Relaxed structures from a DFT study of the reaction C4H10N* + H2 → BuNH2 + H* at a full inhibitor layer of butylamine (bound by BuNH2 → C4H10N* + ½ H2; 6.1 per nm²) on bare Cu(111)

They can include metastable forms and reference structures, such as a clean host or a free molecule. Learned potentials proposed many of the starting structures, and made any amorphous part.

A slab (C36Cu108H90N9), relaxed in r2SCAN+rVV10 with the first 54 atoms held:
243
Lattice="13.0813 0 0 -6.5407 11.3288 0 0 0 30" pbc="T T F"
Cu 2.907 0 6
Cu 7.267 0 6
Cu 11.628 0 6
Cu 0.727 1.259 6
Cu 5.087 1.259 6
Cu 9.448 1.259 6
Cu -1.454 2.518 6
Cu 2.907 2.518 6
Cu 7.267 2.518 6
Cu 0.727 3.776 6
Cu 5.087 3.776 6
Cu 9.448 3.776 6
Cu -1.454 5.035 6
Cu 2.907 5.035 6
Cu 7.267 5.035 6
Cu -3.634 6.294 6
Cu 0.727 6.294 6
Cu 5.087 6.294 6
Cu -1.454 7.553 6
Cu 2.907 7.553 6
Cu 7.267 7.553 6
Cu -3.634 8.811 6
Cu 0.727 8.811 6
Cu 5.087 8.811 6
Cu -5.814 10.07 6
Cu -1.453 10.07 6
Cu 2.907 10.07 6
Cu 1.454 0 8.056
Cu 5.814 0 8.056
Cu 10.174 0 8.056
Cu -0.727 1.259 8.056
Cu 3.634 1.259 8.056
Cu 7.994 1.259 8.056
Cu 1.454 2.518 8.056
Cu 5.814 2.518 8.056
Cu 10.174 2.518 8.056
Cu -0.727 3.776 8.056
Cu 3.634 3.776 8.056
Cu 7.994 3.776 8.056
Cu -2.907 5.035 8.056
Cu 1.454 5.035 8.056
Cu 5.814 5.035 8.056
Cu -0.727 6.294 8.056
Cu 3.634 6.294 8.056
Cu 7.994 6.294 8.056
Cu -2.907 7.553 8.056
Cu 1.454 7.553 8.056
Cu 5.814 7.553 8.056
Cu -5.087 8.811 8.056
Cu -0.727 8.811 8.056
Cu 3.634 8.811 8.056
Cu -2.907 10.07 8.056
Cu 1.454 10.07 8.056
Cu 5.814 10.07 8.056
Cu 4.332 0.02 10.12
Cu 8.693 0.02 10.121
Cu 13.053 0.02 10.121
Cu 2.167 1.235 10.075
Cu 6.527 1.236 10.075
Cu 10.888 1.235 10.075
Cu 0.032 2.503 10.121
Cu 4.392 2.503 10.12
Cu 8.753 2.503 10.12
Cu 2.152 3.796 10.121
Cu 6.512 3.796 10.12
Cu 10.873 3.796 10.121
Cu -0.013 5.012 10.075
Cu 4.347 5.012 10.075
Cu 8.708 5.012 10.075
Cu -2.149 6.279 10.12
Cu 2.212 6.279 10.121
Cu 6.572 6.279 10.121
Cu -0.028 7.572 10.121
Cu 4.332 7.573 10.121
Cu 8.692 7.572 10.121
Cu -2.194 8.788 10.075
Cu 2.167 8.788 10.076
Cu 6.527 8.788 10.076
Cu -4.329 10.055 10.12
Cu 0.032 10.055 10.12
Cu 4.392 10.055 10.121
Cu 2.9 2.505 11.995
Cu 7.261 2.505 11.995
Cu 11.621 2.505 11.995
Cu 0.721 6.281 11.995
Cu 5.08 6.281 11.995
Cu 9.441 6.282 11.995
Cu -1.46 10.058 11.995
Cu 2.901 10.057 11.995
Cu 7.26 10.057 11.995
Cu 2.923 0.014 12.238
Cu 7.283 0.014 12.239
Cu 11.643 0.014 12.24
Cu 0.732 1.279 12.24
Cu 5.093 1.28 12.238
Cu 9.453 1.279 12.238
Cu 0.742 3.79 12.239
Cu 5.103 3.791 12.238
Cu 9.464 3.791 12.239
Cu -1.448 5.056 12.239
Cu 2.912 5.054 12.24
Cu 7.273 5.056 12.239
Cu -1.437 7.567 12.239
Cu 2.922 7.565 12.241
Cu 7.283 7.567 12.239
Cu -3.628 8.832 12.238
Cu 0.732 8.833 12.238
Cu 5.092 8.831 12.239
N 1.788 0.576 13.78
N 6.149 0.58 13.78
N 10.508 0.58 13.78
N -0.391 4.355 13.78
N 3.969 4.352 13.78
N 8.33 4.355 13.78
N -2.573 8.132 13.78
N 1.787 8.132 13.78
N 6.148 8.129 13.78
H -0.861 3.549 14.177
H 3.505 3.542 14.176
H 7.862 3.547 14.177
H -3.041 7.325 14.177
H 1.313 7.329 14.177
H 5.68 7.322 14.176
H -5.218 11.096 14.176
H -0.863 11.103 14.177
H 3.496 11.103 14.177
H 3.36 1.519 14.846
H 7.719 1.528 14.843
H 12.078 1.53 14.84
H 1.827 2.407 14.847
H 6.183 2.411 14.847
H 1.177 5.307 14.841
H 5.543 5.291 14.846
H 9.9 5.303 14.842
H -0.361 6.187 14.847
H 4.012 6.183 14.847
H 8.365 6.186 14.848
H -1.001 9.079 14.842
H 3.355 9.089 14.837
H 7.719 9.074 14.845
H -2.537 9.963 14.849
H 6.185 9.961 14.848
C 2.266 1.398 14.903
C 6.625 1.403 14.903
C 10.985 1.404 14.903
H 10.541 2.411 14.85
C 0.084 5.18 14.902
C 4.448 5.173 14.904
C 8.807 5.178 14.902
C -2.095 8.955 14.903
C 2.263 8.957 14.902
C 6.625 8.952 14.903
H 1.813 9.962 14.852
C 1.901 0.766 16.238
C 6.265 0.771 16.238
C 10.63 0.768 16.238
C -0.274 4.546 16.237
C 4.082 4.542 16.238
C 8.448 4.545 16.237
C -2.454 8.321 16.237
C 1.913 8.319 16.237
C 6.261 8.319 16.237
H 0.811 0.636 16.275
H 5.175 0.638 16.276
H 9.541 0.629 16.278
H 0.161 3.538 16.271
H 4.505 3.529 16.271
H 8.88 3.536 16.271
H -1.363 4.408 16.276
H 2.991 4.417 16.275
H 7.358 4.41 16.276
H -2.023 7.311 16.269
H 2.354 7.314 16.269
H 6.687 7.307 16.27
H -3.543 8.188 16.277
H 0.824 8.174 16.278
H 5.171 8.191 16.275
H -4.212 11.084 16.272
H 0.154 11.089 16.271
H 4.526 11.089 16.27
H -0.909 1.699 17.413
H 3.448 1.686 17.415
H 7.811 1.695 17.413
H 1.939 2.564 17.418
H 6.299 2.569 17.417
H 10.656 2.567 17.417
H -3.09 5.472 17.413
H 1.268 5.479 17.412
H 5.634 5.453 17.415
H -0.25 6.345 17.417
H 4.128 6.34 17.418
H 8.478 6.343 17.417
H -5.27 9.234 17.415
H -0.906 9.243 17.413
H 3.451 9.257 17.413
H -2.417 10.119 17.418
H 1.931 10.118 17.417
H 6.304 10.117 17.418
C 2.361 1.553 17.457
C 6.724 1.56 17.455
C 11.086 1.559 17.456
C 0.182 5.338 17.455
C 4.546 5.327 17.456
C 8.905 5.335 17.456
C -1.993 9.109 17.455
C 2.365 9.112 17.455
C 6.723 9.105 17.456
C 1.976 0.886 18.77
C 6.341 0.892 18.77
C 10.706 0.89 18.77
H 0.249 3.671 18.846
H 4.587 3.659 18.846
H 8.964 3.667 18.845
C -0.196 4.668 18.769
C 4.156 4.662 18.77
C 8.524 4.666 18.77
H -1.937 7.442 18.845
H 2.435 7.446 18.846
H 6.769 7.437 18.846
C -2.376 8.441 18.77
C 1.988 8.441 18.77
C 6.336 8.439 18.77
H -4.128 11.214 18.846
H 0.241 11.222 18.847
H 4.61 11.222 18.846
H 0.891 0.774 18.851
H 5.256 0.776 18.851
H 9.622 0.77 18.852
H -1.28 4.547 18.852
H 7.439 4.55 18.852
H 3.07 4.556 18.851
H -3.461 8.327 18.852
H 0.905 8.319 18.853
H 5.25 8.331 18.851
H 2.318 1.466 19.63
H 6.68 1.474 19.629
H 11.044 1.473 19.629
H 4.5 5.24 19.63
H 8.864 5.248 19.629
H 0.141 5.251 19.628
H -2.034 9.022 19.629
H 2.326 9.025 19.629
H 6.679 9.018 19.63

A slab (C36Cu108H92N9), relaxed in r2SCAN+rVV10 with the first 54 atoms held:
245
Lattice="13.0813 0 0 -6.5407 11.3288 0 0 0 30" pbc="T T F"
Cu 2.907 0 6
Cu 7.267 0 6
Cu 11.628 0 6
Cu 0.727 1.259 6
Cu 5.087 1.259 6
Cu 9.448 1.259 6
Cu -1.454 2.518 6
Cu 2.907 2.518 6
Cu 7.267 2.518 6
Cu 0.727 3.776 6
Cu 5.087 3.776 6
Cu 9.448 3.776 6
Cu -1.454 5.035 6
Cu 2.907 5.035 6
Cu 7.267 5.035 6
Cu -3.634 6.294 6
Cu 0.727 6.294 6
Cu 5.087 6.294 6
Cu -1.454 7.553 6
Cu 2.907 7.553 6
Cu 7.267 7.553 6
Cu -3.634 8.811 6
Cu 0.727 8.811 6
Cu 5.087 8.811 6
Cu -5.814 10.07 6
Cu -1.453 10.07 6
Cu 2.907 10.07 6
Cu 1.454 0 8.056
Cu 5.814 0 8.056
Cu 10.174 0 8.056
Cu -0.727 1.259 8.056
Cu 3.634 1.259 8.056
Cu 7.994 1.259 8.056
Cu 1.454 2.518 8.056
Cu 5.814 2.518 8.056
Cu 10.174 2.518 8.056
Cu -0.727 3.776 8.056
Cu 3.634 3.776 8.056
Cu 7.994 3.776 8.056
Cu -2.907 5.035 8.056
Cu 1.454 5.035 8.056
Cu 5.814 5.035 8.056
Cu -0.727 6.294 8.056
Cu 3.634 6.294 8.056
Cu 7.994 6.294 8.056
Cu -2.907 7.553 8.056
Cu 1.454 7.553 8.056
Cu 5.814 7.553 8.056
Cu -5.087 8.811 8.056
Cu -0.727 8.811 8.056
Cu 3.634 8.811 8.056
Cu -2.907 10.07 8.056
Cu 1.454 10.07 8.056
Cu 5.814 10.07 8.056
Cu 4.326 0.015 10.117
Cu 8.689 0.013 10.124
Cu 13.048 0.024 10.136
Cu 2.163 1.233 10.076
Cu 6.525 1.23 10.073
Cu 10.884 1.234 10.077
Cu 0.031 2.504 10.12
Cu 4.387 2.502 10.116
Cu 8.744 2.503 10.108
Cu 2.153 3.799 10.117
Cu 6.508 3.795 10.113
Cu 10.874 3.795 10.119
Cu -0.01 5.013 10.075
Cu 4.346 5.015 10.074
Cu 8.706 5.012 10.072
Cu -2.142 6.277 10.116
Cu 2.218 6.285 10.121
Cu 6.569 6.273 10.103
Cu -0.023 7.573 10.118
Cu 4.34 7.583 10.135
Cu 8.701 7.567 10.105
Cu -2.192 8.786 10.075
Cu 2.171 8.792 10.078
Cu 6.528 8.792 10.08
Cu -4.334 10.051 10.129
Cu 0.03 10.054 10.122
Cu 4.402 10.056 10.148
Cu 2.892 2.504 11.991
Cu 7.24 2.505 11.986
Cu 11.62 2.502 11.996
Cu 0.729 6.285 11.994
Cu 5.087 6.282 11.991
Cu 9.455 6.274 11.987
Cu -1.465 10.054 11.994
Cu 2.912 10.057 12.011
Cu 7.251 10.063 12.014
Cu 2.913 0.01 12.241
Cu 5.077 1.279 12.218
Cu 9.416 1.293 12.201
Cu 0.747 3.794 12.229
Cu 5.093 3.794 12.231
Cu 9.465 3.794 12.217
Cu -1.44 5.048 12.242
Cu 7.273 5.037 12.23
Cu 2.913 5.062 12.239
Cu 7.299 7.541 12.168
Cu -1.426 7.56 12.233
Cu 2.941 7.577 12.248
Cu -3.623 8.823 12.238
Cu 0.737 8.833 12.233
Cu 7.265 0.012 12.255
Cu 11.611 0.035 12.297
Cu 0.721 1.282 12.25
Cu 5.129 8.84 12.333
N 1.803 0.612 13.787
N 6.094 0.577 13.778
N 10.385 0.693 13.797
N 8.318 4.298 13.764
N -0.372 4.353 13.778
N 3.959 4.35 13.778
N 6.257 7.972 13.788
N -2.56 8.095 13.775
N 1.794 8.147 13.777
H 5.769 7.15 14.128
H -0.81 3.532 14.181
H 3.511 3.527 14.164
H 7.875 3.473 14.152
H -3.024 7.282 14.165
H 1.332 7.338 14.176
H -5.222 11.145 14.189
H -0.943 11.112 14.166
H 3.401 11.206 14.204
H 10.465 2.597 14.711
H 7.577 1.636 14.843
H 1.886 2.452 14.834
H 1.218 5.279 14.835
H 8.379 6.13 14.811
H -0.298 6.194 14.819
H 4.061 6.187 14.828
H 3.342 9.134 14.836
H -1.041 9.168 14.783
H 7.204 9.559 14.782
H 1.786 9.983 14.838
C 2.295 1.431 14.907
C 6.498 1.431 14.906
H 3.392 1.517 14.859
C 10.797 1.566 14.906
H 5.984 2.405 14.858
C 8.788 5.115 14.894
C 0.122 5.179 14.892
C 4.439 5.156 14.912
H 5.54 5.212 14.901
H 9.886 5.209 14.869
C 7.025 8.492 14.925
C -2.109 8.926 14.904
C 2.252 8.986 14.897
H -2.657 9.882 14.918
H 5.493 10.687 14.854
H 11.898 1.592 14.98
H 8.026 8.043 14.972
H 5.755 10.762 15.548
H 5.26 8.528 16.141
H 5.127 0.487 16.249
C 1.894 0.829 16.245
C 6.19 0.763 16.238
C 10.239 1.086 16.24
H 9.149 1.2 16.241
H 7.278 4.387 16.228
H 2.891 4.509 16.24
C 8.369 4.518 16.228
C -0.26 4.572 16.233
C 3.987 4.559 16.236
H -1.74 7.282 16.231
C -2.315 8.217 16.234
C 6.312 8.233 16.242
C 1.904 8.351 16.233
H 10.424 0.01 16.322
H 0.799 0.768 16.281
H 0.133 3.546 16.275
H 4.337 3.52 16.282
H 8.795 3.51 16.307
H -1.353 4.48 16.273
H 2.342 7.344 16.265
H -3.368 7.921 16.308
H 0.815 8.211 16.279
H -4.28 11.122 16.285
H 0.207 11.147 16.291
H 6.307 7.15 16.412
H 3.485 1.657 17.433
H 11.936 1.733 17.384
H 5.933 2.546 17.413
H 2.028 2.622 17.425
C 8.784 5.345 17.437
C 0.229 5.351 17.446
H 1.319 5.45 17.401
H 9.868 5.508 17.412
H 8.331 6.34 17.364
H -0.159 6.373 17.405
H 4.134 6.353 17.419
H -5.062 8.793 17.432
C 6.931 8.932 17.446
C 2.367 9.143 17.447
H -0.89 9.331 17.404
H 3.455 9.272 17.4
H -2.507 9.993 17.425
H 6.771 10.012 17.362
H 1.946 10.155 17.407
C 2.392 1.59 17.465
C 6.501 1.61 17.465
C 10.843 1.774 17.458
H 7.554 1.905 17.452
H 10.586 2.839 17.453
C 4.473 5.311 17.468
H 5.568 5.355 17.452
C -1.948 9.05 17.454
H 10.725 0.094 18.821
H 5.134 0.617 18.831
H 0.866 0.895 18.843
C 1.957 0.942 18.772
C 6.191 0.892 18.771
C 10.402 1.138 18.769
H 0.224 3.686 18.84
H 7.313 4.542 18.819
H 2.926 4.639 18.84
C -0.174 4.702 18.763
C 4.017 4.679 18.777
C 8.394 4.7 18.761
H -1.675 7.394 18.835
H 2.427 7.482 18.844
C -2.23 8.334 18.768
H 0.902 8.366 18.848
C 6.369 8.431 18.77
C 1.987 8.48 18.765
H 5.282 8.547 18.805
H -4.208 11.246 18.848
H 9.312 1.146 18.87
H 4.385 3.654 18.868
H 8.872 3.724 18.88
H -1.263 4.632 18.85
H 6.587 7.368 18.911
H -3.292 8.091 18.863
H 0.232 11.298 18.859
H 2.323 1.498 19.638
H 6.423 1.516 19.637
H 10.82 1.661 19.631
H 4.38 5.243 19.639
H 0.193 5.271 19.62
H 8.688 5.321 19.61
H -1.95 8.949 19.627
H 6.79 8.975 19.618
H 2.328 9.065 19.622

A slab (C36Cu108H92N9), relaxed in r2SCAN+rVV10 with the first 54 atoms held:
245
Lattice="13.0813 0 0 -6.5407 11.3288 0 0 0 30" pbc="T T F"
Cu 2.907 0 6
Cu 7.267 0 6
Cu 11.628 0 6
Cu 0.727 1.259 6
Cu 5.087 1.259 6
Cu 9.448 1.259 6
Cu -1.454 2.518 6
Cu 2.907 2.518 6
Cu 7.267 2.518 6
Cu 0.727 3.776 6
Cu 5.087 3.776 6
Cu 9.448 3.776 6
Cu -1.454 5.035 6
Cu 2.907 5.035 6
Cu 7.267 5.035 6
Cu -3.634 6.294 6
Cu 0.727 6.294 6
Cu 5.087 6.294 6
Cu -1.454 7.553 6
Cu 2.907 7.553 6
Cu 7.267 7.553 6
Cu -3.634 8.811 6
Cu 0.727 8.811 6
Cu 5.087 8.811 6
Cu -5.814 10.07 6
Cu -1.453 10.07 6
Cu 2.907 10.07 6
Cu 1.454 0 8.056
Cu 5.814 0 8.056
Cu 10.174 0 8.056
Cu -0.727 1.259 8.056
Cu 3.634 1.259 8.056
Cu 7.994 1.259 8.056
Cu 1.454 2.518 8.056
Cu 5.814 2.518 8.056
Cu 10.174 2.518 8.056
Cu -0.727 3.776 8.056
Cu 3.634 3.776 8.056
Cu 7.994 3.776 8.056
Cu -2.907 5.035 8.056
Cu 1.454 5.035 8.056
Cu 5.814 5.035 8.056
Cu -0.727 6.294 8.056
Cu 3.634 6.294 8.056
Cu 7.994 6.294 8.056
Cu -2.907 7.553 8.056
Cu 1.454 7.553 8.056
Cu 5.814 7.553 8.056
Cu -5.087 8.811 8.056
Cu -0.727 8.811 8.056
Cu 3.634 8.811 8.056
Cu -2.907 10.07 8.056
Cu 1.454 10.07 8.056
Cu 5.814 10.07 8.056
Cu 4.327 0.013 10.11
Cu 8.69 0.017 10.132
Cu 13.05 0.022 10.133
Cu 2.163 1.232 10.076
Cu 6.528 1.233 10.074
Cu 10.885 1.232 10.083
Cu 0.029 2.502 10.124
Cu 4.385 2.505 10.11
Cu 8.748 2.502 10.119
Cu 2.152 3.798 10.113
Cu 6.508 3.794 10.118
Cu 10.872 3.793 10.125
Cu -0.012 5.012 10.076
Cu 4.347 5.015 10.075
Cu 8.706 5.01 10.075
Cu -2.141 6.274 10.118
Cu 2.215 6.286 10.117
Cu 6.569 6.273 10.104
Cu -0.021 7.574 10.116
Cu 4.339 7.582 10.131
Cu 8.702 7.565 10.107
Cu -2.19 8.785 10.072
Cu 2.174 8.795 10.078
Cu 6.529 8.79 10.078
Cu -4.333 10.049 10.125
Cu 0.034 10.057 10.121
Cu 4.403 10.057 10.151
Cu 2.892 2.506 11.988
Cu 7.247 2.508 11.995
Cu 11.618 2.502 12.003
Cu 0.726 6.283 11.991
Cu 5.083 6.285 11.992
Cu 9.457 6.272 11.99
Cu -1.458 10.053 11.989
Cu 2.912 10.063 12.016
Cu 7.253 10.06 12.009
Cu 2.918 0.006 12.229
Cu 5.074 1.283 12.19
Cu 9.423 1.285 12.232
Cu 0.749 3.793 12.226
Cu 5.089 3.796 12.236
Cu 9.456 3.795 12.242
Cu 7.266 5.047 12.229
Cu 2.909 5.064 12.228
Cu 7.302 7.549 12.171
Cu -1.422 7.554 12.224
Cu 2.935 7.577 12.243
Cu -3.614 8.822 12.235
Cu 0.738 8.837 12.231
Cu 7.263 0.018 12.273
Cu 11.634 0.037 12.298
Cu 0.731 1.282 12.254
Cu -1.441 5.038 12.254
Cu 5.122 8.836 12.324
N 1.808 0.577 13.781
N 6.05 0.589 13.767
N 10.449 0.677 13.808
N -0.361 4.34 13.785
N 3.933 4.349 13.774
N 8.315 4.369 13.781
N 6.254 7.998 13.783
N -2.536 8.111 13.769
N 1.785 8.135 13.773
H 5.801 7.163 14.142
H -0.76 3.499 14.188
H 3.465 3.536 14.162
H 7.854 3.563 14.186
H -2.998 7.302 14.17
H 1.315 7.329 14.169
H -5.209 11.099 14.17
H -1.003 11.134 14.158
H 3.486 11.172 14.203
H 10.649 2.598 14.643
H 3.393 1.527 14.815
H 7.425 1.818 14.764
H 1.227 5.267 14.847
H -0.287 6.183 14.813
H 4.021 6.196 14.809
H 8.408 6.235 14.769
H -0.973 9.145 14.757
H 3.343 9.107 14.826
H 6.92 9.694 14.828
H 1.791 9.963 14.849
C 2.307 1.372 14.914
C 6.384 1.489 14.88
C 10.811 1.551 14.937
H 1.838 2.37 14.916
H 5.762 2.398 14.855
C 0.131 5.168 14.897
C 4.398 5.165 14.907
H 5.498 5.224 14.903
C 8.787 5.21 14.893
H 9.888 5.271 14.887
H 8.051 8.362 14.873
C 6.978 8.605 14.909
C -2.046 8.934 14.887
C 2.254 8.964 14.896
H -2.569 9.904 14.899
H 11.878 1.444 15.187
H 5.216 10.527 15.279
H 8.923 1.532 15.916
H 5.265 10.55 16.02
C 2.016 0.68 16.237
C 6.212 0.795 16.222
C 9.948 1.242 16.157
H 2.842 4.519 16.231
C -0.261 4.577 16.244
C 3.938 4.578 16.232
H 7.231 4.612 16.242
C 8.328 4.664 16.236
H -1.738 7.276 16.209
H 2.361 7.312 16.247
C -2.267 8.237 16.221
C 6.405 8.153 16.241
C 1.917 8.315 16.229
H 5.316 8.291 16.223
H -4.055 11.016 16.226
H 9.919 0.157 16.298
H 5.187 0.405 16.272
H 0.935 0.499 16.295
H 4.293 3.542 16.289
H 0.131 3.551 16.304
H 8.68 3.631 16.321
H -1.354 4.49 16.278
H 6.569 7.072 16.337
H -3.333 7.992 16.304
H 0.83 8.168 16.277
H 0.331 11.247 16.253
H 10.528 2.963 17.333
H -0.581 1.416 17.441
H 3.547 1.658 17.385
C 6.47 1.678 17.436
H 7.49 2.066 17.399
H 5.819 2.558 17.392
C 0.225 5.377 17.445
H 5.507 5.404 17.442
H -3.174 5.516 17.423
H 1.311 5.496 17.389
C 8.812 5.459 17.441
H -0.184 6.391 17.394
H 4.061 6.379 17.407
H 8.461 6.492 17.36
H -5 8.787 17.436
C -1.845 9.051 17.436
H 3.466 9.24 17.4
H -0.774 9.277 17.375
H 6.778 9.94 17.376
H -2.352 10.022 17.408
H 1.942 10.103 17.427
C 2.474 1.451 17.467
C 10.377 1.888 17.472
H 1.983 2.432 17.486
C 4.414 5.343 17.46
C 6.989 8.869 17.452
C 2.38 9.098 17.451
C 11.63 1.278 18.085
H 11.503 0.203 18.25
H 9.555 1.787 18.188
H 6.91 0.071 18.827
H 5.224 0.585 18.841
C 2.198 0.712 18.771
C 6.253 0.943 18.752
C -0.152 4.739 18.774
H 2.876 4.653 18.833
C 3.966 4.709 18.77
H 7.261 4.804 18.814
C 8.352 4.87 18.769
H -1.655 7.389 18.825
H 2.453 7.417 18.826
C 6.45 8.336 18.773
C -2.155 8.359 18.757
C 2.011 8.416 18.763
H 5.362 8.433 18.82
H -3.839 11.07 18.787
H 1.13 0.527 18.902
H 0.289 3.743 18.869
H 4.349 3.689 18.864
H 8.745 3.86 18.908
H -1.236 4.627 18.866
H 6.688 7.276 18.898
H -3.228 8.179 18.864
H 0.927 8.299 18.853
H 11.861 1.737 19.049
H 2.547 1.283 19.634
H 6.458 1.589 19.609
H 0.194 5.339 19.618
H 4.321 5.279 19.631
H 8.685 5.479 19.612
H 6.871 8.876 19.624
H -1.832 8.962 19.609
H 2.357 8.989 19.625

A slab (C36Cu108H90N9), relaxed in r2SCAN+rVV10 with the first 54 atoms held:
243
Lattice="13.0813 0 0 -6.5407 11.3288 0 0 0 30" pbc="T T F"
Cu 2.907 0 6
Cu 7.267 0 6
Cu 11.628 0 6
Cu 0.727 1.259 6
Cu 5.087 1.259 6
Cu 9.448 1.259 6
Cu -1.454 2.518 6
Cu 2.907 2.518 6
Cu 7.267 2.518 6
Cu 0.727 3.776 6
Cu 5.087 3.776 6
Cu 9.448 3.776 6
Cu -1.454 5.035 6
Cu 2.907 5.035 6
Cu 7.267 5.035 6
Cu -3.634 6.294 6
Cu 0.727 6.294 6
Cu 5.087 6.294 6
Cu -1.454 7.553 6
Cu 2.907 7.553 6
Cu 7.267 7.553 6
Cu -3.634 8.811 6
Cu 0.727 8.811 6
Cu 5.087 8.811 6
Cu -5.814 10.07 6
Cu -1.453 10.07 6
Cu 2.907 10.07 6
Cu 1.454 0 8.056
Cu 5.814 0 8.056
Cu 10.174 0 8.056
Cu -0.727 1.259 8.056
Cu 3.634 1.259 8.056
Cu 7.994 1.259 8.056
Cu 1.454 2.518 8.056
Cu 5.814 2.518 8.056
Cu 10.174 2.518 8.056
Cu -0.727 3.776 8.056
Cu 3.634 3.776 8.056
Cu 7.994 3.776 8.056
Cu -2.907 5.035 8.056
Cu 1.454 5.035 8.056
Cu 5.814 5.035 8.056
Cu -0.727 6.294 8.056
Cu 3.634 6.294 8.056
Cu 7.994 6.294 8.056
Cu -2.907 7.553 8.056
Cu 1.454 7.553 8.056
Cu 5.814 7.553 8.056
Cu -5.087 8.811 8.056
Cu -0.727 8.811 8.056
Cu 3.634 8.811 8.056
Cu -2.907 10.07 8.056
Cu 1.454 10.07 8.056
Cu 5.814 10.07 8.056
Cu 4.332 0.02 10.12
Cu 8.692 0.02 10.121
Cu 13.052 0.02 10.121
Cu 2.166 1.236 10.075
Cu 6.527 1.236 10.075
Cu 10.887 1.235 10.075
Cu 0.031 2.503 10.121
Cu 4.391 2.503 10.12
Cu 8.752 2.503 10.121
Cu 2.151 3.797 10.121
Cu 6.512 3.796 10.12
Cu 10.872 3.796 10.121
Cu -0.014 5.012 10.075
Cu 4.346 5.012 10.075
Cu 8.707 5.012 10.075
Cu -2.149 6.279 10.12
Cu 2.212 6.279 10.121
Cu 6.571 6.279 10.12
Cu -0.029 7.572 10.12
Cu 4.331 7.573 10.121
Cu 8.692 7.573 10.12
Cu -2.194 8.788 10.075
Cu 2.167 8.788 10.075
Cu 6.526 8.788 10.075
Cu -4.33 10.055 10.12
Cu 0.031 10.055 10.12
Cu 4.392 10.055 10.121
Cu 2.898 2.505 11.995
Cu 7.26 2.505 11.995
Cu 11.62 2.505 11.995
Cu 0.719 6.281 11.995
Cu 5.079 6.282 11.995
Cu 9.44 6.282 11.995
Cu -1.461 10.058 11.995
Cu 2.899 10.057 11.995
Cu 7.259 10.058 11.995
Cu 2.923 0.015 12.236
Cu 7.282 0.014 12.239
Cu 11.642 0.013 12.24
Cu 0.73 1.277 12.241
Cu 5.092 1.28 12.237
Cu 9.452 1.279 12.238
Cu 0.741 3.79 12.239
Cu 5.102 3.791 12.236
Cu 9.462 3.791 12.24
Cu -1.449 5.056 12.238
Cu 2.911 5.055 12.24
Cu 7.272 5.056 12.236
Cu -1.439 7.567 12.239
Cu 2.921 7.566 12.24
Cu 7.282 7.568 12.237
Cu -3.629 8.832 12.237
Cu 0.731 8.831 12.237
Cu 5.09 8.831 12.241
N 1.789 0.575 13.779
N 6.146 0.581 13.779
N 10.507 0.578 13.779
N -0.396 4.354 13.779
N 3.969 4.353 13.779
N 8.326 4.357 13.779
N -2.573 8.132 13.779
N 1.784 8.131 13.779
N 6.148 8.13 13.779
H -0.866 3.547 14.175
H 3.507 3.542 14.175
H 7.859 3.55 14.176
H -3.043 7.326 14.176
H 1.317 7.323 14.176
H 5.69 7.317 14.176
H -5.21 11.091 14.175
H -0.866 11.105 14.176
H 3.497 11.1 14.175
H 7.714 1.53 14.844
H 12.073 1.531 14.842
H 1.832 2.41 14.838
H 6.179 2.414 14.844
H 1.174 5.298 14.846
H 5.545 5.288 14.846
H 9.889 5.315 14.843
H -0.36 6.186 14.845
H 4.016 6.184 14.844
H 8.348 6.191 14.844
H -1.008 9.091 14.839
H 3.347 9.087 14.845
H 1.808 9.964 14.846
H 6.209 9.966 14.834
C 2.264 1.399 14.903
C 6.621 1.406 14.902
C 10.981 1.401 14.903
H 3.359 1.512 14.855
H 10.533 2.407 14.852
C 0.08 5.177 14.903
C 4.45 5.173 14.902
C 8.796 5.185 14.901
C -2.1 8.958 14.902
C 2.254 8.958 14.903
C 6.629 8.95 14.903
H 7.725 9.051 14.858
H -2.551 9.962 14.852
C 1.883 0.776 16.237
C 6.257 0.775 16.236
C 10.626 0.763 16.237
C -0.286 4.545 16.237
C 4.08 4.545 16.237
C 8.438 4.552 16.237
C -2.45 8.318 16.236
C 1.894 8.324 16.237
C 6.237 8.334 16.237
H 5.168 0.641 16.273
H 9.538 0.616 16.273
H 0.792 0.656 16.266
H 0.141 3.534 16.271
H 4.498 3.53 16.272
H 8.881 3.548 16.276
H -1.376 4.415 16.273
H 2.989 4.424 16.273
H 7.35 4.404 16.27
H -2.004 7.314 16.269
H 2.335 7.318 16.275
H 6.633 7.31 16.275
H -3.537 8.167 16.274
H 0.806 8.18 16.271
H 5.143 8.238 16.27
H -4.24 11.089 16.278
H 0.148 11.095 16.272
H 4.528 11.086 16.27
H -0.924 1.705 17.418
H 3.431 1.688 17.42
H 7.8 1.704 17.414
H 1.926 2.576 17.414
H 6.285 2.575 17.414
H 10.634 2.56 17.418
H 5.635 5.446 17.417
H -3.118 5.508 17.415
H 1.26 5.465 17.416
H -0.249 6.344 17.416
H 4.138 6.344 17.414
H 8.434 6.353 17.412
H -5.272 9.208 17.415
H -0.92 9.263 17.418
H 3.424 9.273 17.415
H -2.445 10.116 17.416
H 1.897 10.122 17.416
H 6.327 10.132 17.415
C 2.342 1.563 17.456
C 6.713 1.567 17.455
C 11.072 1.556 17.457
C 0.173 5.333 17.456
C 4.546 5.328 17.456
C 8.879 5.352 17.454
C -2.005 9.113 17.456
C 2.339 9.12 17.455
C 6.719 9.109 17.455
H 9.61 0.748 18.844
H 0.86 0.796 18.846
H 5.243 0.78 18.847
C 1.946 0.9 18.769
C 6.328 0.9 18.769
C 10.693 0.882 18.769
H 0.222 3.668 18.848
H 8.962 3.69 18.849
H 7.422 4.546 18.848
H -1.302 4.552 18.845
H 3.062 4.568 18.846
C -0.216 4.667 18.769
C 4.148 4.668 18.77
C 8.505 4.68 18.769
H -1.926 7.449 18.85
H 6.717 7.442 18.847
H 2.42 7.453 18.845
H -3.467 8.304 18.843
C -2.384 8.439 18.769
C 1.966 8.446 18.769
H 5.223 8.376 18.849
C 6.311 8.455 18.769
H -4.165 11.226 18.849
H 0.231 11.231 18.849
H 4.609 11.22 18.849
H 4.574 3.664 18.85
H 0.883 8.315 18.851
H 2.287 1.48 19.63
H 6.663 1.484 19.628
H 11.017 1.47 19.63
H 0.12 5.249 19.629
H 4.492 5.248 19.629
H 8.833 5.27 19.628
H -2.06 9.029 19.629
H 2.298 9.032 19.629
H 6.669 9.026 19.629
